Relaxed crystal structures

MgSb2O6 (P42/mnm), relaxed in PBE:
{"group": "P4_2/mnm", "cell": {"a": 4.733, "c": 9.387}, "sites": [["Mg", "2a", 0, 0, 0], ["Sb", "4e", 0, 0, 0.3323], ["O", "4f", 0.3102, 0.3102, 0], ["O", "8j", 0.3025, 0.3025, 0.3287]]}

ScSbO4 (I41md), relaxed in PBE:
{"group": "I4_1md", "cell": {"a": 6.754, "c": 6.445}, "sites": [["Sb", "4a", 0, 0, 0], ["Sc", "4a", 0, 0, 0.5187], ["O", "8b", 0, 0.1914, 0.246], ["O", "8b", 0, 0.1942, 0.7729]]}

AlSbO4 (I41md), relaxed in PBE:
{"group": "I4_1md", "cell": {"a": 6.504, "c": 6.017}, "sites": [["Sb", "4a", 0, 0, 0], ["Al", "4a", 0, 0, 0.515], ["O", "8b", 0, 0.1893, 0.2656], ["O", "8b", 0, 0.198, 0.7513]]}

ScSbO4 (P21/c), relaxed in PBE:
{"group": "P2_1/c", "cell": {"a": 6.439, "b": 4.784, "c": 5.727, "beta": 123.79}, "sites": [["Sb", "2a", 0, 0, 0], ["Sc", "2b", 0.5, 0, 0], ["O", "4e", 0.1456, 0.29, 0.3121], ["O", "4e", 0.6688, 0.32, 0.3072]]}

AlSbO4 (P21/c), relaxed in PBE:
{"group": "P2_1/c", "cell": {"a": 5.992, "b": 4.629, "c": 5.548, "beta": 123.66}, "sites": [["Sb", "2a", 0, 0, 0], ["Al", "2b", 0.5, 0, 0], ["O", "4e", 0.162, 0.3116, 0.3043], ["O", "4e", 0.6486, 0.3031, 0.3111]]}

InSbO4 (P21/c), relaxed in PBE:
{"group": "P2_1/c", "cell": {"a": 6.533, "b": 4.874, "c": 5.774, "beta": 123.77}, "sites": [["Sb", "2a", 0, 0, 0], ["In", "2b", 0.5, 0, 0], ["O", "4e", 0.1382, 0.2871, 0.3106], ["O", "4e", 0.6704, 0.3296, 0.3033]]}

LuSbO4 (P21/c), relaxed in PBE:
{"group": "P2_1/c", "cell": {"a": 6.693, "b": 4.916, "c": 5.807, "beta": 124.43}, "sites": [["Sb", "2a", 0, 0, 0], ["Lu", "2b", 0.5, 0, 0], ["O", "4e", 0.1379, 0.2813, 0.316], ["O", "4e", 0.6767, 0.3344, 0.3018]]}

AlSbO4 (P-421m), relaxed in PBE:
{"group": "P-42_1m", "cell": {"a": 4.6, "c": 6.021}, "sites": [["Sb", "2c", 0, 0.5, 0.1375], ["Al", "2c", 0, 0.5, 0.6183], ["O", "4e", 0.1885, 0.6885, 0.8698], ["O", "4e", 0.1989, 0.6989, 0.3833]]}
